Relaxed structures: P21/c MoO2(10-1) on Fm-3m HfO2(110)

2 cells of MoO2(10-1) on 3 of HfO2(110), with [010] along [001]; the film is strained by +3.5% and −4.0% in the plane and −0.5% along its normal. The learned potential PET-MAD placed the film on the substrate, for up to three pairs of terminations. DFT then relaxed up to 6 Å on each side of the interface, with the rest of the substrate held and the rest of the film rigid, and the same atoms of each slab alone.

The interface (33 Hf, 20 Mo and 106 O atoms), relaxed in r2SCAN+rVV10:
159
Lattice="0 5.0379 0 -10.6871 0 0 0 0 44.8" pbc="T T F"
O -8.905 1.212 6.503
O -5.343 1.212 6.503
O -1.781 1.212 6.503
O -8.905 3.824 6.5
O -5.343 3.824 6.5
O -1.781 3.824 6.5
Hf -7.124 5.034 6.758
Hf -3.561 5.034 6.758
Hf 0.001 5.034 6.758
Hf -8.904 2.517 8.155
Hf -5.342 2.517 8.155
Hf -1.779 2.517 8.155
O -10.686 1.262 8.328
O -7.124 1.262 8.328
O -3.561 1.262 8.328
O -10.685 3.763 8.326
O -7.123 3.763 8.326
O -3.56 3.763 8.326
O -8.905 1.262 10.108
O -5.343 1.262 10.108
O -1.78 1.262 10.108
O -8.905 3.783 10.107
O -5.343 3.783 10.107
O -1.781 3.783 10.107
Hf -7.126 0 10.179
Hf -3.563 0 10.179
Hf -0.001 0 10.179
O -7.125 1.26 11.893
O -3.562 1.26 11.893
O 0 1.26 11.893
Hf -8.906 2.519 11.893
Hf -5.343 2.519 11.893
Hf -1.781 2.519 11.893
O -7.125 3.779 11.893
O -3.562 3.779 11.893
O 0 3.779 11.893
Hf -7.125 0 13.674
Hf -3.562 0 13.674
Hf 0 0 13.674
O -8.906 1.26 13.674
O -5.343 1.26 13.674
O -1.781 1.26 13.674
O -8.906 3.779 13.674
O -5.343 3.779 13.674
O -1.781 3.779 13.674
O -7.125 1.26 15.456
O -3.562 1.26 15.456
O 0 1.26 15.456
Hf -8.906 2.519 15.456
Hf -5.343 2.519 15.456
Hf -1.781 2.519 15.456
O -7.125 3.779 15.456
O -3.562 3.779 15.456
O 0 3.779 15.456
Hf -7.125 0 17.237
Hf -3.562 0 17.237
Hf 0 0 17.237
O -8.906 1.26 17.237
O -5.343 1.26 17.237
O -1.781 1.26 17.237
O -8.906 3.779 17.237
O -5.343 3.779 17.237
O -1.781 3.779 17.237
O -7.125 1.26 19.018
O -3.562 1.26 19.018
O 0 1.26 19.018
Hf -8.906 2.519 19.018
Hf -5.343 2.519 19.018
Hf -1.781 2.519 19.018
O -7.125 3.779 19.018
O -3.562 3.779 19.018
O 0 3.779 19.018
O -5.344 1.049 20.633
Hf -7.084 0.018 20.796
Hf -3.606 0.013 20.791
O -8.777 1.183 20.794
O -1.911 1.181 20.795
O -8.963 3.724 20.799
O -1.718 3.723 20.787
Hf -10.685 5.028 20.82
O -5.351 3.622 20.944
O -10.684 1.63 22.042
O -3.703 1.544 22.543
Hf -8.922 2.471 22.495
Hf -1.762 2.479 22.479
O -6.997 1.524 22.553
O -7.348 4.008 22.821
O -3.338 4.019 22.784
Hf -5.354 2.884 22.894
O -0.009 3.943 22.905
O -1.625 1.015 23.931
O -9.062 1.029 23.967
Hf -7.077 0.427 24.347
Hf -3.627 0.446 24.301
O -5.359 1.534 24.397
O -5.324 4.21 24.399
Hf -0.022 5.021 24.73
O -9.168 3.752 25.538
O -1.501 3.793 25.625
O -3.025 1.444 26.026
O -7.711 1.291 26.16
O -0.023 1.461 26.206
O -5.506 2.719 26.333
Mo -9.18 2.551 27.004
Mo -1.512 2.537 27.084
Mo -3.915 2.512 27.439
Mo -6.788 2.401 27.588
O -10.661 3.534 28.024
O -8.056 3.647 28.256
O -2.667 3.61 28.342
O -4.019 1.036 28.536
O -9.321 1.125 28.463
O -1.404 1.013 28.57
O -5.324 3.446 28.587
O -6.676 0.883 28.678
Mo -10.586 5.022 29.52
Mo -8.213 0.051 29.735
Mo -5.193 4.992 29.737
Mo -2.764 0.06 29.752
O -9.424 3.924 30.748
O -1.312 4.024 30.651
O -6.708 4.069 30.741
O -0.028 1.42 30.913
O -5.369 1.452 30.943
O -3.991 3.969 30.883
O -8.098 1.52 31.038
O -2.749 1.534 31.048
Mo -6.608 2.56 32.006
Mo -1.265 2.56 32.006
Mo -9.537 2.495 32.129
Mo -4.194 2.495 32.129
O -8.05 3.535 33.116
O -2.707 3.535 33.116
O -5.425 3.605 33.229
O -0.081 3.605 33.229
O -6.737 1.111 33.363
O -1.394 1.111 33.363
O -9.451 1.012 33.475
O -4.108 1.012 33.475
Mo -7.979 5.001 34.396
Mo -2.635 5.001 34.396
Mo -5.555 0.014 34.486
Mo -0.212 0.014 34.486
O -9.417 4.01 35.571
O -4.074 4.01 35.571
O -6.789 3.968 35.667
O -1.445 3.968 35.667
O -8.111 1.351 35.895
O -2.768 1.351 35.895
O -5.458 1.421 35.959
O -0.114 1.421 35.959
Mo -6.859 2.543 36.845
Mo -1.515 2.543 36.845
Mo -9.397 2.578 36.769
Mo -4.053 2.578 36.769
O -5.43 2.848 38.075
O -0.087 2.848 38.075
O -8.159 2.632 38.223
O -2.816 2.632 38.223

The strained slab of P21/c MoO2(10-1) alone (20 Mo and 40 O atoms), relaxed in r2SCAN+rVV10:
60
Lattice="0 5.0379 0 -10.6871 0 0 0 0 25.6" pbc="T T F"
O -7.993 2.241 6.714
O -5.384 2.217 6.726
O -2.649 2.241 6.714
O -0.04 2.217 6.726
Mo -9.355 2.455 8.04
Mo -4.011 2.455 8.04
Mo -6.693 2.413 8.123
Mo -1.35 2.413 8.123
O -5.344 3.658 8.848
O 0 3.658 8.848
O -8.034 3.656 8.887
O -2.691 3.656 8.887
O -9.35 1.048 9.217
O -4.007 1.048 9.217
O -6.702 0.958 9.314
O -1.358 0.958 9.314
Mo -10.566 4.98 10.39
Mo -5.222 4.98 10.39
Mo -8.164 5.003 10.456
Mo -2.82 5.003 10.456
O -6.679 3.949 11.372
O -1.336 3.949 11.372
O -9.385 3.844 11.497
O -4.042 3.844 11.497
O -5.369 1.34 11.676
O -0.026 1.34 11.676
O -8.092 1.431 11.767
O -2.748 1.431 11.767
Mo -6.607 2.487 12.736
Mo -1.263 2.487 12.736
Mo -9.535 2.422 12.86
Mo -4.192 2.422 12.86
O -8.049 3.461 13.847
O -2.705 3.461 13.847
O -5.423 3.532 13.959
O -0.079 3.532 13.959
O -6.735 1.038 14.094
O -1.392 1.038 14.094
O -9.45 0.938 14.206
O -4.106 0.938 14.206
Mo -7.977 4.928 15.126
Mo -2.633 4.928 15.126
Mo -5.553 4.978 15.216
Mo -0.21 4.978 15.216
O -9.415 3.936 16.301
O -4.072 3.936 16.301
O -6.787 3.894 16.397
O -1.444 3.894 16.397
O -8.11 1.277 16.625
O -2.766 1.277 16.625
O -5.456 1.348 16.689
O -0.112 1.348 16.689
Mo -9.395 2.504 17.499
Mo -4.051 2.504 17.499
Mo -6.857 2.47 17.576
Mo -1.513 2.47 17.576
O -5.428 2.774 18.805
O -0.085 2.774 18.805
O -8.157 2.559 18.953
O -2.814 2.559 18.953
